Relaxed point defects in TaW3 (Fm-3m)

Each is one defect in a periodic cell, named by the atoms that it adds and removes. Nearby atoms may have rearranged, and its site needn't be the most stable one. Unless it was free, the lattice is the bulk crystal's, which may come from another functional.

One interstitial N atom (NTa16W48), relaxed in r2SCAN with the lattice free:
65
Lattice="-6.4415 6.3893 6.3893 -6.4414 -6.383 6.383 6.4414 -6.383 6.383" pbc="T T T"
Ta -3.218 0.003 3.19
W -3.218 3.189 3.194
W -4.809 -1.6 4.785
W -1.596 -1.582 4.781
W -6.439 -3.185 6.384
Ta -3.17 -3.163 6.406
W 0.003 -3.181 6.389
Ta 3.176 -3.163 6.406
W -3.218 0.008 6.376
Ta -3.218 3.194 6.38
W -4.809 -4.784 7.969
W -1.596 -4.789 7.987
W 1.601 -4.789 7.987
W 4.814 -4.784 7.969
W -4.838 -1.603 7.967
W -1.599 -1.583 7.986
W -4.841 1.603 7.966
W -1.628 1.598 7.983
Ta -9.612 -0.023 9.546
Ta -3.266 -0.023 9.546
W -6.439 -6.372 9.551
Ta -3.218 -6.38 9.573
W 0.003 -6.401 9.58
Ta -6.439 -3.198 9.566
W -3.218 -3.194 9.577
Ta 0.003 -3.183 9.582
W -6.439 -0.005 9.564
W 0.003 -0.001 9.569
W -9.612 3.221 9.552
Ta -6.439 3.212 9.56
W -3.266 3.221 9.552
W -4.841 -7.965 11.164
W -1.628 -7.983 11.168
W -8.046 -4.784 11.168
W -4.832 -4.784 11.168
W -1.604 -4.784 11.168
W 1.61 -4.784 11.168
W -11.25 -1.586 11.168
W -8.037 -1.604 11.172
W -4.841 -1.604 11.172
W -1.628 -1.586 11.168
W -10.962 1.602 11.171
W -8.007 1.602 11.171
W -4.871 1.602 11.171
W -1.916 1.602 11.171
Ta -6.439 -6.371 12.769
W -3.218 -6.375 12.759
Ta 0.003 -6.386 12.754
W -6.439 -3.197 12.784
Ta -3.218 -3.189 12.763
W 0.003 -3.168 12.755
W -9.612 -0.017 12.79
Ta -6.439 -0.009 12.782
W -3.266 -0.017 12.79
W -1.599 -7.986 14.35
W -1.596 -4.78 14.349
W -4.838 -7.966 14.369
W -4.809 -4.785 14.366
W -11.273 -1.58 14.353
W -8.046 -1.6 14.372
W -4.832 -1.6 14.372
W -1.604 -1.58 14.353
Ta -6.439 -3.219 15.992
N -6.439 -4.781 17.554
Ta -6.439 -6.344 19.116
